Relaxed point defects in Mg3SeTe2 (Cmc21)

Each is one defect in a periodic cell, named by the atoms that it adds and removes. Nearby atoms may have rearranged, and its site needn't be the most stable one. Unless it was free, the lattice is the bulk crystal's, which may come from another functional.

One Se vacancy (Mg24Se7Te16, charge +2), relaxed in r2SCAN+rVV10:
47
Lattice="0 -7.6759 7.2031 0 -7.6759 -7.2031 13.3436 0 0" pbc="T T T"
Te 2.276 -6.43 -4.488
Te 11.072 -6.429 -4.483
Te 4.512 -10.219 -4.418
Te 8.831 -10.219 -4.42
Se 6.673 -6.454 -4.441
Mg 0.002 -5.01 -4.374
Se 0 -10.255 -4.296
Mg 4.615 -5.146 -3.701
Mg 8.73 -5.145 -3.703
Mg 2.164 -9.044 -3.6
Mg 11.18 -9.046 -3.599
Mg 6.672 -8.796 -3.399
Te 4.514 -5.076 -0.908
Te 8.828 -5.076 -0.911
Te 2.228 -1.354 -0.861
Te 11.115 -1.353 -0.86
Se 6.672 -1.242 -0.855
Te 4.54 -12.84 -0.844
Te 8.803 -12.84 -0.844
Te 2.223 -9.051 -0.842
Te 11.122 -9.05 -0.841
Se 6.672 -8.867 -0.834
Se -0.001 -12.766 -0.711
Mg 2.188 -14.023 -0.09
Mg 11.155 -14.023 -0.086
Mg 4.644 -10.21 -0.037
Mg 8.7 -10.21 -0.037
Mg 4.62 -2.468 0.037
Mg 8.722 -2.468 0.036
Mg 6.672 -6.492 0.133
Mg 6.671 -14.267 0.201
Mg 0 -10.322 0.158
Mg 2.676 -6.641 0.25
Mg 10.665 -6.64 0.251
Mg 0 -2.055 0.466
Se 0.001 -10.197 2.722
Te 4.503 -10.175 2.734
Te 8.843 -10.173 2.735
Se 6.672 -6.45 2.707
Te 2.181 -6.341 2.879
Te 11.162 -6.342 2.879
Mg 2.133 -9.049 3.565
Mg 11.212 -9.049 3.566
Mg 4.638 -5.181 3.602
Mg 8.705 -5.181 3.601
Mg 6.672 -8.787 3.777
Mg -0.001 -4.954 3.89

One Se vacancy (Mg24Se7Te16, charge -2), relaxed in r2SCAN+rVV10:
47
Lattice="0 -7.6759 7.2031 0 -7.6759 -7.2031 13.3436 0 0" pbc="T T T"
Te 2.343 -6.455 -4.674
Te 4.508 -10.213 -4.495
Te 8.921 -10.192 -4.392
Se 6.721 -6.441 -4.434
Te 11.305 -6.292 -4.401
Se 0.006 -10.214 -4.304
Mg 2.138 -8.998 -3.592
Mg 4.578 -5.206 -3.618
Mg 8.864 -5.227 -3.6
Mg 11.296 -8.917 -3.493
Mg 6.687 -8.831 -3.439
Mg 0.355 -5.081 -3.12
Te 4.462 -12.845 -0.961
Se 0.021 -12.754 -0.877
Te 1.976 -1.538 -0.89
Te 8.879 -12.756 -0.755
Te 2.209 -8.887 -0.822
Se 6.69 -8.919 -0.842
Te 4.454 -5.173 -0.838
Te 8.907 -5.173 -0.802
Te 11.168 -1.355 -0.773
Se 6.645 -1.215 -0.822
Te 11.248 -8.721 -0.699
Mg 1.602 -5.98 -0.567
Mg 2.086 -14.175 -0.205
Mg 4.545 -10.167 -0.062
Mg 4.482 -2.488 -0.11
Mg 11.291 -14.028 -0.007
Mg 8.878 -10.042 -0.005
Mg 8.766 -2.51 -0.015
Mg 0.03 -10.361 0.146
Mg 6.673 -6.518 0.15
Mg 6.649 -14.172 0.174
Mg 11.586 -5.819 0.22
Mg 13.052 -3.254 0.349
Te 2.065 -6.364 2.538
Se 0.001 -10.411 2.746
Te 4.478 -10.203 2.745
Te 8.839 -10.226 2.792
Se 6.652 -6.44 2.758
Te 11.064 -6.48 2.961
Mg 4.454 -5.231 3.43
Mg 2.02 -9.017 3.507
Mg 11.284 -9.15 3.649
Mg 8.739 -5.183 3.654
Mg 13.286 -4.974 3.721
Mg 6.661 -8.809 3.785

One Se vacancy (Mg24Se7Te16, charge -1, atomic moments summing to 0.3 μB), relaxed in r2SCAN+rVV10:
47
Lattice="0 -7.6759 7.2031 0 -7.6759 -7.2031 13.3436 0 0" pbc="T T T"
Te 4.505 -10.207 -4.48
Te 2.258 -6.42 -4.528
Se 13.34 -10.295 -4.416
Te 8.896 -10.185 -4.409
Se 6.713 -6.428 -4.445
Te 11.285 -6.321 -4.351
Mg 2.103 -9.051 -3.633
Mg 4.588 -5.191 -3.631
Mg 8.837 -5.2 -3.601
Mg 11.296 -8.991 -3.548
Mg 6.681 -8.809 -3.433
Mg 0.223 -5.042 -3.107
Te 4.438 -12.841 -0.916
Te 2.021 -1.482 -0.863
Se 0.014 -12.755 -0.826
Te 8.906 -12.784 -0.785
Te 2.159 -8.912 -0.848
Se 6.68 -8.917 -0.842
Te 11.244 -8.786 -0.75
Te 4.446 -5.167 -0.847
Te 8.894 -5.157 -0.807
Te 11.174 -1.355 -0.794
Se 6.647 -1.209 -0.835
Mg 1.723 -6.078 -0.404
Mg 2.076 -14.129 -0.087
Mg 4.533 -10.149 -0.065
Mg 4.512 -2.486 -0.089
Mg 11.292 -14.038 0.041
Mg 8.856 -10.073 -0.023
Mg 11.542 -5.949 0.043
Mg 8.755 -2.49 -0.021
Mg 6.661 -14.167 0.161
Mg 0.013 -10.375 0.205
Mg 6.666 -6.53 0.166
Mg 13.158 -3.176 0.194
Te 2.091 -6.356 2.563
Te 4.471 -10.193 2.739
Se 0.002 -10.39 2.81
Te 8.855 -10.207 2.774
Se 6.662 -6.43 2.765
Te 11.132 -6.411 2.833
Mg 2.046 -9.003 3.531
Mg 4.484 -5.218 3.473
Mg 11.271 -9.074 3.618
Mg 8.772 -5.182 3.615
Mg 6.664 -8.807 3.773
Mg 13.324 -4.988 3.79

One Se vacancy (Mg24Se7Te16, charge -3, atomic moments summing to 0.2 μB), relaxed in r2SCAN+rVV10:
47
Lattice="0 -7.6759 7.2031 0 -7.6759 -7.2031 13.3436 0 0" pbc="T T T"
Te 2.251 -6.402 -4.646
Te 4.469 -10.211 -4.477
Te 11.249 -6.308 -4.466
Te 8.903 -10.206 -4.408
Se 6.693 -6.456 -4.441
Se 13.333 -10.186 -4.284
Mg 2.1 -8.952 -3.569
Mg 4.537 -5.222 -3.634
Mg 8.839 -5.235 -3.6
Mg 11.272 -8.91 -3.497
Mg 6.672 -8.847 -3.44
Mg 0.216 -5.07 -2.969
Te 4.482 -12.793 -0.92
Se 0.004 -12.74 -0.901
Te 4.508 -5.191 -0.858
Te 2.047 -1.454 -0.882
Te 8.881 -12.817 -0.786
Se 6.677 -8.935 -0.841
Te 2.161 -8.79 -0.796
Te 8.893 -5.184 -0.814
Te 11.262 -1.454 -0.762
Se 6.658 -1.238 -0.816
Te 11.17 -8.787 -0.715
Mg 1.615 -5.738 -0.408
Mg 2.095 -14.118 -0.204
Mg 11.303 -14.101 -0.059
Mg 4.489 -10.107 -0.066
Mg 4.482 -2.521 -0.102
Mg 8.842 -10.114 -0.004
Mg 11.67 -5.816 0.007
Mg 8.808 -2.522 -0.036
Mg 0.007 -10.343 0.142
Mg 6.691 -6.531 0.149
Mg 6.647 -14.193 0.17
Mg 13.307 -3.354 0.358
Te 2.109 -6.396 2.614
Se 13.34 -10.409 2.746
Te 4.479 -10.213 2.738
Te 8.841 -10.227 2.8
Se 6.649 -6.449 2.765
Te 11.089 -6.474 2.864
Mg 2.026 -9.034 3.541
Mg 4.461 -5.233 3.477
Mg 8.772 -5.214 3.619
Mg 11.301 -9.119 3.657
Mg 13.296 -4.967 3.675
Mg 6.654 -8.823 3.79

One Te vacancy (Mg24Se8Te15, charge -2), relaxed in r2SCAN+rVV10:
47
Lattice="0 -7.6759 7.2031 0 -7.6759 -7.2031 13.3436 0 0" pbc="T T T"
Te 4.245 -9.97 -4.491
Se 6.622 -6.436 -4.47
Te 8.844 -10.224 -4.421
Te 11.098 -6.326 -4.427
Se 0.025 -10.227 -4.345
Mg 4.088 -5.506 -4.222
Mg 11.262 -8.976 -3.601
Mg 8.699 -5.17 -3.645
Mg 6.58 -8.829 -3.508
Mg 1.713 -8.232 -3.527
Mg 0.335 -5.558 -3.34
Te 4.368 -5.16 -1.109
Te 4.617 -12.769 -1.017
Te 8.917 -12.838 -0.856
Se 6.689 -8.904 -0.89
Se 6.645 -1.255 -0.862
Te 2.219 -9.037 -0.786
Te 11.226 -9 -0.771
Te 8.847 -5.164 -0.828
Te 11.157 -1.322 -0.804
Te 2.146 -1.139 -0.794
Se 0.188 -12.829 -0.685
Se 13.299 -5.01 -0.741
Mg 2.051 -6.352 -0.086
Mg 4.466 -2.508 -0.089
Mg 11.336 -13.995 -0.002
Mg 4.61 -10.186 -0.011
Mg 8.788 -10.157 -0.047
Mg 6.541 -6.499 0.05
Mg 8.753 -2.492 -0.022
Mg 11.264 -6.316 0.07
Mg 6.673 -14.216 0.156
Mg 0.087 -10.454 0.302
Mg 0.046 -2.656 0.279
Mg 2.461 -13.897 0.544
Te 2.209 -6.361 2.726
Se 6.63 -6.404 2.661
Te 4.492 -10.275 2.77
Te 8.87 -10.16 2.76
Se 0.116 -10.544 2.894
Te 11.25 -6.419 2.875
Mg 4.552 -4.996 3.431
Mg 8.78 -5.242 3.544
Mg 11.373 -9.168 3.608
Mg 2.119 -9.038 3.592
Mg 6.617 -8.787 3.739
Mg 0.122 -4.925 3.909

One Te vacancy (Mg24Se8Te15, charge -3, atomic moments summing to 0.2 μB), relaxed in r2SCAN+rVV10:
47
Lattice="0 -7.6759 7.2031 0 -7.6759 -7.2031 13.3436 0 0" pbc="T T T"
Se 6.638 -6.431 -4.467
Se 0.115 -10.156 -4.38
Te 8.876 -10.202 -4.394
Te 4.288 -9.985 -4.443
Te 11.057 -6.299 -4.434
Mg 4.016 -5.726 -4.045
Mg 11.341 -8.942 -3.625
Mg 1.91 -8.084 -3.586
Mg 8.677 -5.16 -3.629
Mg 6.593 -8.797 -3.474
Mg 0.379 -5.576 -3.49
Te 4.49 -12.827 -0.958
Te 4.446 -5.12 -0.994
Te 8.876 -12.831 -0.853
Se 0.102 -12.804 -0.8
Te 2.224 -9.057 -0.8
Te 11.229 -8.991 -0.794
Se 6.679 -8.905 -0.849
Te 8.851 -5.157 -0.807
Se 13.316 -4.995 -0.82
Te 11.163 -1.312 -0.815
Te 2.181 -1.158 -0.831
Se 6.66 -1.245 -0.844
Mg 2.072 -6.354 -0.192
Mg 11.314 -13.979 -0.002
Mg 4.586 -10.227 0.009
Mg 8.796 -10.147 -0.047
Mg 11.299 -6.3 0.016
Mg 4.496 -2.494 -0.02
Mg 8.764 -2.48 0.005
Mg 6.562 -6.499 0.133
Mg 6.617 -14.197 0.162
Mg 0.079 -2.656 0.248
Mg 0.097 -10.467 0.266
Mg 2.232 -13.931 0.68
Te 2.193 -6.372 2.667
Se 6.625 -6.428 2.735
Te 4.488 -10.39 2.793
Te 8.868 -10.152 2.764
Te 11.232 -6.409 2.824
Se 0.101 -10.515 2.858
Mg 4.521 -5.015 3.471
Mg 2.144 -9.056 3.559
Mg 11.375 -9.149 3.592
Mg 8.781 -5.232 3.55
Mg 6.582 -8.836 3.757
Mg 0.102 -4.885 3.814

One Mg vacancy (Mg23Se8Te16, charge -2), relaxed in r2SCAN+rVV10:
47
Lattice="0 -7.6759 7.2031 0 -7.6759 -7.2031 13.3436 0 0" pbc="T T T"
Te 2.169 -6.364 -4.572
Se 0.02 -10.287 -4.448
Te 4.479 -10.224 -4.446
Te 8.862 -10.202 -4.422
Se 6.658 -6.437 -4.44
Te 11.162 -6.353 -4.431
Mg 4.469 -5.231 -3.663
Mg 11.285 -9.02 -3.636
Mg 2.1 -8.925 -3.65
Mg 8.762 -5.197 -3.637
Mg 6.638 -8.811 -3.434
Mg 0.105 -5.009 -3.44
Te 4.506 -5.141 -0.852
Te 4.358 -12.891 -0.785
Se 0.05 -12.774 -0.825
Te 8.864 -12.846 -0.806
Te 2.199 -8.997 -0.849
Te 11.18 -8.979 -0.831
Se 6.672 -8.912 -0.835
Se 0.001 -5.065 -0.837
Te 8.847 -5.149 -0.83
Te 11.161 -1.318 -0.815
Te 2.181 -1.168 -0.804
Se 6.657 -1.235 -0.817
Mg 11.341 -13.96 -0.051
Mg 4.576 -10.277 -0.069
Mg 2.112 -6.339 -0.054
Mg 4.461 -2.451 -0.064
Mg 8.782 -10.17 -0.043
Mg 11.259 -6.315 -0.019
Mg 8.763 -2.47 -0.019
Mg 6.569 -14.16 0.142
Mg 0.12 -2.664 0.143
Mg 0.035 -10.473 0.159
Mg 6.647 -6.545 0.201
Te 2.182 -6.371 2.727
Se 0.01 -10.281 2.768
Te 4.491 -10.205 2.753
Te 8.859 -10.191 2.766
Se 6.661 -6.436 2.788
Te 11.168 -6.359 2.771
Mg 11.276 -9.029 3.599
Mg 8.772 -5.198 3.608
Mg 2.106 -9.024 3.674
Mg 4.541 -5.188 3.7
Mg 6.643 -8.816 3.803
Mg 0.035 -4.959 3.873

One Mg vacancy (Mg23Se8Te16, charge -1, atomic moments summing to 0.6 μB), relaxed in r2SCAN+rVV10:
47
Lattice="0 -7.6759 7.2031 0 -7.6759 -7.2031 13.3436 0 0" pbc="T T T"
Te 2.205 -6.408 -4.588
Se 0.008 -10.293 -4.449
Te 4.506 -10.256 -4.416
Te 8.868 -10.201 -4.423
Se 6.682 -6.454 -4.427
Te 11.163 -6.357 -4.447
Mg 2.112 -9.01 -3.668
Mg 4.531 -5.217 -3.689
Mg 11.276 -9.016 -3.627
Mg 8.778 -5.19 -3.623
Mg 0.07 -4.993 -3.494
Mg 6.661 -8.822 -3.406
Te 2.172 -8.974 -0.872
Te 4.468 -5.139 -0.881
Se 0.026 -5.027 -0.885
Se 0.061 -12.78 -0.8
Te 8.834 -12.829 -0.828
Te 11.174 -8.963 -0.829
Se 6.633 -8.929 -0.815
Te 8.841 -5.157 -0.823
Te 11.169 -1.297 -0.836
Te 2.231 -1.168 -0.764
Se 6.682 -1.247 -0.823
Te 4.359 -12.927 -0.737
Mg 11.312 -13.942 -0.063
Mg 4.521 -10.245 -0.041
Mg 8.773 -10.155 -0.042
Mg 2.089 -6.325 -0.037
Mg 11.277 -6.292 -0.037
Mg 4.545 -2.474 -0.02
Mg 8.789 -2.483 -0.017
Mg 6.616 -14.207 0.176
Mg 0.011 -10.458 0.151
Mg 6.629 -6.547 0.195
Mg 0.07 -2.643 0.161
Te 2.159 -6.345 2.737
Se 0.029 -10.262 2.766
Te 4.466 -10.196 2.772
Te 8.861 -10.197 2.76
Se 6.645 -6.444 2.787
Te 11.17 -6.353 2.755
Mg 11.269 -9.022 3.579
Mg 8.768 -5.199 3.583
Mg 2.095 -8.972 3.652
Mg 4.529 -5.229 3.697
Mg 6.66 -8.822 3.793
Mg -0.001 -4.954 3.894

One interstitial Se atom (Mg24Se9Te16, charge -2), relaxed in r2SCAN+rVV10:
49
Lattice="0 -7.6759 7.2031 0 -7.6759 -7.2031 13.3436 0 0" pbc="T T T"
Te 4.428 -10.344 -4.541
Te 8.919 -10.341 -4.543
Te 2.289 -6.266 -4.402
Te 11.062 -6.27 -4.401
Se 0.004 -10.117 -4.34
Se 6.673 -7.011 -4.259
Mg 4.894 -5.084 -3.872
Mg 8.455 -5.088 -3.874
Mg 2.206 -8.953 -3.595
Mg 11.144 -8.957 -3.592
Mg 0.002 -4.93 -3.469
Mg 6.673 -9.272 -3.301
Te 4.397 -12.93 -1.012
Te 8.951 -12.931 -1.011
Te 4.519 -5.118 -0.989
Te 8.83 -5.118 -0.993
Se 0.003 -5.081 -0.88
Se 6.675 -1.132 -0.857
Se 0.003 -12.679 -0.794
Te 2.338 -9.056 -0.806
Te 11.013 -9.055 -0.803
Se 6.675 -8.969 -0.78
Te 2.111 -1.288 -0.711
Te 11.243 -1.289 -0.713
Mg 2.15 -6.357 -0.162
Mg 11.199 -6.355 -0.158
Mg 4.608 -2.463 -0.137
Mg 8.744 -2.463 -0.139
Mg 2.083 -13.965 0.028
Mg 11.265 -13.966 0.028
Mg 6.675 -6.547 0.043
Mg 0.004 -10.249 0.146
Mg 4.788 -10.403 0.281
Mg 8.561 -10.403 0.282
Mg 0.004 -2.768 0.299
Mg 6.674 -14.091 0.362
Se 6.676 -11.79 1.609
Se 6.673 -6.474 2.639
Te 2.052 -6.268 2.645
Te 11.295 -6.255 2.65
Se 0.003 -10.227 2.752
Te 4.206 -9.934 3.005
Te 9.148 -9.936 3.006
Mg 4.52 -5.315 3.448
Mg 8.823 -5.311 3.45
Mg 1.898 -8.811 3.722
Mg 6.677 -8.844 3.727
Mg 11.454 -8.803 3.719
Mg 0.007 -4.807 3.832

One interstitial Se atom (Mg24Se9Te16, charge -1, atomic moments summing to 0.6 μB), loosely relaxed in r2SCAN+rVV10:
49
Lattice="0 -7.6759 7.2031 0 -7.6759 -7.2031 13.3436 0 0" pbc="T T T"
Te 4.392 -10.333 -4.506
Te 8.887 -10.32 -4.531
Se 13.327 -10.151 -4.369
Te 2.277 -6.279 -4.382
Te 11.083 -6.29 -4.443
Se 6.62 -6.947 -4.314
Mg 8.512 -5.21 -3.815
Mg 4.846 -5.069 -3.823
Mg 2.156 -8.956 -3.58
Mg 11.151 -8.972 -3.622
Mg 0.006 -4.955 -3.444
Mg 6.627 -9.223 -3.339
Te 8.994 -12.945 -1.036
Te 4.519 -5.11 -0.964
Te 8.839 -5.136 -0.978
Te 4.516 -12.873 -0.852
Se 0.02 -5.083 -0.859
Se 0.045 -12.703 -0.817
Te 2.331 -9.038 -0.793
Te 11.067 -9.048 -0.833
Se 6.694 -8.923 -0.816
Te 11.191 -1.326 -0.79
Se 6.654 -1.163 -0.829
Te 2.112 -1.262 -0.724
Mg 11.222 -6.355 -0.159
Mg 2.161 -6.347 -0.104
Mg 4.57 -2.47 -0.091
Mg 8.724 -2.492 -0.118
Mg 11.315 -14.004 -0.017
Mg 2.125 -13.953 0.055
Mg 8.651 -10.353 0.08
Mg 0.027 -10.289 0.136
Mg 6.665 -6.522 0.077
Mg 6.797 -14.147 0.324
Mg 4.785 -10.275 0.272
Mg 13.336 -2.75 0.264
Se 6.851 -11.682 1.632
Te 11.26 -6.318 2.643
Se 13.314 -10.265 2.739
Se 6.637 -6.438 2.671
Te 2.094 -6.278 2.714
Te 8.966 -9.958 2.933
Te 4.189 -9.981 2.99
Mg 8.813 -5.3 3.427
Mg 4.531 -5.263 3.561
Mg 11.406 -8.877 3.657
Mg 1.865 -8.842 3.715
Mg 6.568 -8.764 3.789
Mg 13.333 -4.844 3.809

One interstitial Te atom (Mg24Se8Te17, charge -2), relaxed in r2SCAN+rVV10:
49
Lattice="0 -7.6759 7.2031 0 -7.6759 -7.2031 13.3436 0 0" pbc="T T T"
Se 6.673 -6.579 -4.56
Se 0.005 -10.185 -4.451
Te 2.032 -6.191 -4.544
Te 11.308 -6.183 -4.542
Te 4.018 -9.897 -4.196
Te 9.333 -9.904 -4.201
Mg 4.551 -5.354 -3.758
Mg 8.789 -5.348 -3.755
Mg 6.677 -9.079 -3.641
Mg 1.811 -8.703 -3.437
Mg 11.537 -8.7 -3.447
Mg 0.002 -4.732 -3.357
Te 4.518 -12.78 -0.952
Te 8.827 -12.779 -0.953
Se 6.675 -8.825 -0.968
Te 4.426 -5.19 -1.01
Te 8.92 -5.192 -1.008
Se 0.001 -12.68 -0.879
Se 0.001 -4.948 -0.784
Te 2.292 -1.297 -0.85
Se 6.674 -1.277 -0.815
Te 11.056 -1.295 -0.843
Te 2.115 -8.896 -0.681
Te 11.235 -8.899 -0.69
Mg 4.614 -10.103 -0.162
Mg 8.736 -10.102 -0.162
Mg 2.124 -13.967 -0.14
Mg 11.219 -13.964 -0.137
Mg 2.103 -6.217 0.021
Mg 11.245 -6.222 0.019
Mg 6.673 -14.232 0.058
Mg 4.648 -2.584 0.248
Mg 8.698 -2.587 0.247
Mg 0.003 -2.526 0.161
Mg 0.001 -10.373 0.3
Mg 6.672 -6.464 0.314
Te 6.672 -3.931 1.774
Te 4.434 -10.366 2.639
Te 8.913 -10.362 2.64
Te 2.251 -6.255 2.795
Te 11.1 -6.264 2.795
Se 0.003 -10.068 2.856
Se 6.673 -7.022 2.898
Mg 4.789 -5.13 3.423
Mg 8.559 -5.137 3.42
Mg 2.221 -8.941 3.561
Mg 11.129 -8.946 3.568
Mg -0.001 -4.876 3.742
Mg 6.672 -9.276 3.867

One interstitial Te atom (Mg24Se8Te17, charge -1, atomic moments summing to 0.6 μB), relaxed in r2SCAN+rVV10:
49
Lattice="0 -7.6759 7.2031 0 -7.6759 -7.2031 13.3436 0 0" pbc="T T T"
Se 0.001 -10.243 -4.47
Se 6.672 -6.577 -4.521
Te 2.079 -6.238 -4.509
Te 11.263 -6.238 -4.51
Te 3.998 -10.011 -4.276
Te 9.344 -10.015 -4.275
Mg 4.571 -5.326 -3.697
Mg 8.772 -5.324 -3.697
Mg 6.669 -9.039 -3.595
Mg 1.789 -8.764 -3.468
Mg 11.556 -8.763 -3.475
Mg 0 -4.79 -3.382
Se 6.673 -8.828 -0.96
Te 4.517 -12.773 -0.921
Te 8.829 -12.773 -0.922
Se 0.003 -12.676 -0.86
Te 4.459 -5.136 -0.927
Te 8.895 -5.137 -0.929
Te 2.24 -1.267 -0.878
Te 11.109 -1.267 -0.873
Se 6.675 -1.232 -0.851
Se 0.004 -4.972 -0.808
Te 2.145 -8.893 -0.73
Te 11.202 -8.896 -0.736
Mg 2.12 -13.954 -0.111
Mg 11.229 -13.951 -0.112
Mg 4.616 -10.104 -0.128
Mg 8.73 -10.104 -0.133
Mg 2.103 -6.222 0.017
Mg 11.249 -6.226 0.016
Mg 6.674 -14.206 0.095
Mg 0.004 -2.566 0.146
Mg 4.597 -2.483 0.13
Mg 8.751 -2.485 0.128
Mg 0.001 -10.348 0.252
Mg 6.677 -6.451 0.278
Te 6.678 -3.707 1.924
Te 4.435 -10.354 2.666
Te 8.91 -10.352 2.661
Se 0.001 -10.131 2.811
Se 6.672 -6.94 2.839
Te 2.233 -6.29 2.787
Te 11.116 -6.296 2.786
Mg 2.18 -8.966 3.539
Mg 11.165 -8.97 3.545
Mg 4.748 -5.202 3.484
Mg 8.6 -5.21 3.483
Mg 6.673 -9.212 3.823
Mg 0 -4.919 3.764

One interstitial Mg atom (Mg25Se8Te16, charge +1, atomic moments summing to 0.3 μB), loosely relaxed in r2SCAN+rVV10:
49
Lattice="0 -7.6759 7.2031 0 -7.6759 -7.2031 13.3436 0 0" pbc="T T T"
Te 11.206 -6.38 -4.452
Se 6.677 -6.304 -4.513
Se 0.004 -10.296 -4.442
Te 4.493 -10.175 -4.422
Te 8.855 -10.177 -4.42
Te 2.148 -6.373 -4.448
Mg 2.074 -9.028 -3.626
Mg 11.275 -9.033 -3.624
Mg 6.675 -8.759 -3.474
Mg 4.461 -5.234 -3.517
Mg 8.894 -5.235 -3.519
Mg 0.003 -4.956 -3.392
Se 6.673 -8.794 -0.926
Se 6.675 -1.367 -0.866
Te 4.493 -12.856 -0.821
Te 8.862 -12.852 -0.814
Se 0.006 -12.741 -0.838
Te 2.167 -8.983 -0.841
Te 11.179 -8.982 -0.839
Te 4.471 -5.157 -0.781
Te 8.878 -5.159 -0.78
Se 0.002 -5.069 -0.823
Te 2.181 -1.316 -0.827
Te 11.166 -1.319 -0.827
Mg 4.579 -10.106 -0.137
Mg 8.767 -10.104 -0.133
Mg 6.677 -14.386 0.041
Mg 2.079 -14.009 -0.031
Mg 11.276 -14.011 -0.032
Mg 2.071 -6.334 0.003
Mg 11.278 -6.334 0.007
Mg 4.539 -2.509 0.004
Mg 8.809 -2.512 0.006
Mg 0.001 -10.391 0.193
Mg 6.674 -6.51 0.212
Mg 0.002 -2.715 0.192
Mg 6.674 -11.631 1.427
Se 0.002 -10.279 2.77
Te 4.469 -10.222 2.756
Te 8.878 -10.221 2.757
Te 2.2 -6.36 2.783
Se 6.676 -6.438 2.793
Te 11.152 -6.36 2.787
Mg 2.049 -8.997 3.612
Mg 11.298 -8.998 3.612
Mg 4.584 -5.171 3.586
Mg 8.768 -5.173 3.591
Mg 6.673 -8.795 3.785
Mg 0.006 -4.971 3.792

Se in place of one Mg atom (Mg23Se9Te16, charge +2), loosely relaxed in r2SCAN+rVV10:
48
Lattice="0 -7.6759 7.2031 0 -7.6759 -7.2031 13.3436 0 0" pbc="T T T"
Te 8.847 -10.202 -4.464
Te 2.255 -6.415 -4.46
Te 11.159 -6.384 -4.452
Se 13.303 -10.289 -4.438
Te 4.518 -10.243 -4.374
Se 6.709 -6.481 -4.386
Mg 2.09 -9.179 -3.642
Mg 11.207 -9.034 -3.617
Mg 8.799 -5.191 -3.592
Mg 4.706 -5.12 -3.643
Mg 13.256 -4.933 -3.454
Mg 6.71 -8.838 -3.36
Te 8.735 -12.784 -0.891
Te 2.147 -8.944 -0.877
Te 4.396 -5.147 -0.882
Se 0.008 -5.041 -0.881
Se 6.712 -1.275 -0.855
Te 11.154 -1.287 -0.873
Te 4.548 -12.905 -0.758
Se 13.209 -12.688 -0.801
Te 11.134 -8.998 -0.843
Se 6.616 -8.937 -0.8
Te 8.825 -5.191 -0.822
Te 2.269 -1.343 -0.753
Se 2.128 -14.049 0.008
Mg 11.089 -14.011 -0.017
Mg 4.5 -10.093 0.024
Mg 8.742 -10.145 0.004
Mg 2.042 -6.311 0.032
Mg 11.239 -6.327 -0.045
Mg 8.809 -2.535 -0.041
Mg 4.743 -2.567 0.074
Mg 13.317 -10.293 0.222
Mg 6.619 -6.551 0.167
Mg 13.225 -2.715 0.216
Mg 6.8 -14.361 0.285
Se 6.641 -6.459 2.749
Te 11.134 -6.369 2.742
Se 0.014 -10.253 2.792
Te 4.451 -10.172 2.791
Te 8.845 -10.232 2.769
Te 2.137 -6.329 2.817
Mg 11.212 -9.018 3.548
Mg 4.558 -5.244 3.536
Mg 8.743 -5.185 3.513
Mg 2.081 -8.972 3.552
Mg 6.698 -8.812 3.766
Mg 13.262 -4.97 3.78

Se in place of one Mg atom (Mg23Se9Te16, charge -2), relaxed in r2SCAN+rVV10:
48
Lattice="0 -7.6759 7.2031 0 -7.6759 -7.2031 13.3436 0 0" pbc="T T T"
Te 2.229 -6.415 -4.559
Se 0.096 -10.333 -4.418
Te 4.54 -10.257 -4.448
Te 8.934 -10.272 -4.361
Se 6.673 -6.507 -4.382
Te 11.174 -6.457 -4.324
Mg 2.161 -8.973 -3.625
Mg 4.501 -5.28 -3.61
Mg 8.781 -5.243 -3.592
Mg 11.361 -9.133 -3.495
Mg 0.148 -5.048 -3.462
Mg 6.704 -8.887 -3.387
Se 12.152 -12.402 -1.029
Te 4.359 -12.817 -0.864
Se 1.414 -12.676 -0.878
Te 2.281 -8.878 -0.85
Se 0.046 -5.017 -0.86
Te 8.602 -12.88 -0.764
Se 6.759 -8.958 -0.798
Te 4.591 -5.157 -0.826
Te 8.857 -5.172 -0.793
Te 11.172 -1.435 -0.838
Se 6.682 -1.28 -0.797
Te 2.241 -1.204 -0.823
Te 11.27 -8.878 -0.731
Mg 4.6 -10.196 -0.051
Mg 2.155 -6.263 -0.083
Mg 4.498 -2.494 -0.056
Mg 8.908 -10.195 -0.018
Mg 11.309 -6.243 0.016
Mg 8.773 -2.533 0.043
Mg 10.943 -14.221 0.136
Mg 0.216 -10.531 0.12
Mg 6.421 -14.279 0.243
Mg 6.704 -6.606 0.233
Mg 0.174 -2.656 0.184
Se 0.079 -10.342 2.736
Te 2.262 -6.461 2.671
Te 4.556 -10.273 2.756
Te 8.926 -10.252 2.793
Se 6.743 -6.496 2.811
Te 11.293 -6.377 2.787
Mg 11.351 -9.052 3.545
Mg 4.588 -5.243 3.587
Mg 2.163 -9.094 3.652
Mg 8.882 -5.282 3.652
Mg 6.706 -8.877 3.812
Mg 0.252 -4.984 3.982

Se in place of one Mg atom (Mg23Se9Te16, charge -1, atomic moments summing to 0.6 μB), relaxed in r2SCAN+rVV10:
48
Lattice="0 -7.6759 7.2031 0 -7.6759 -7.2031 13.3436 0 0" pbc="T T T"
Te 4.537 -10.252 -4.468
Te 2.199 -6.401 -4.538
Se 0.079 -10.372 -4.426
Te 8.923 -10.256 -4.369
Se 6.673 -6.494 -4.377
Te 11.17 -6.458 -4.316
Mg 2.144 -9.009 -3.715
Mg 4.511 -5.26 -3.632
Mg 8.779 -5.235 -3.583
Mg 11.351 -9.139 -3.515
Mg 6.7 -8.874 -3.391
Mg 0.103 -5.052 -3.422
Se 12.388 -12.47 -0.977
Te 4.523 -12.805 -0.88
Te 2.234 -9.019 -0.914
Te 8.678 -12.86 -0.792
Se 1.652 -12.695 -0.805
Se 6.732 -8.917 -0.807
Te 8.859 -5.171 -0.794
Te 4.506 -5.137 -0.838
Se 0.043 -5.037 -0.835
Te 11.162 -1.416 -0.831
Se 6.677 -1.287 -0.817
Te 2.187 -1.094 -0.798
Te 11.245 -8.92 -0.74
Mg 2.117 -6.35 -0.096
Mg 4.481 -2.446 -0.066
Mg 4.625 -10.178 -0.028
Mg 8.855 -10.173 -0.014
Mg 11.293 -6.268 0.019
Mg 8.766 -2.534 0.04
Mg 10.96 -14.209 0.15
Mg 0.127 -10.486 0.242
Mg 6.672 -6.552 0.206
Mg 0.136 -2.657 0.179
Mg 6.548 -14.306 0.257
Te 2.264 -6.471 2.67
Se 0.058 -10.334 2.81
Te 4.522 -10.254 2.766
Te 8.901 -10.256 2.781
Se 6.736 -6.491 2.783
Te 11.276 -6.385 2.793
Mg 4.606 -5.238 3.55
Mg 11.298 -9.049 3.563
Mg 8.86 -5.267 3.613
Mg 2.148 -9.077 3.676
Mg 6.7 -8.864 3.795
Mg 0.226 -5.039 3.931
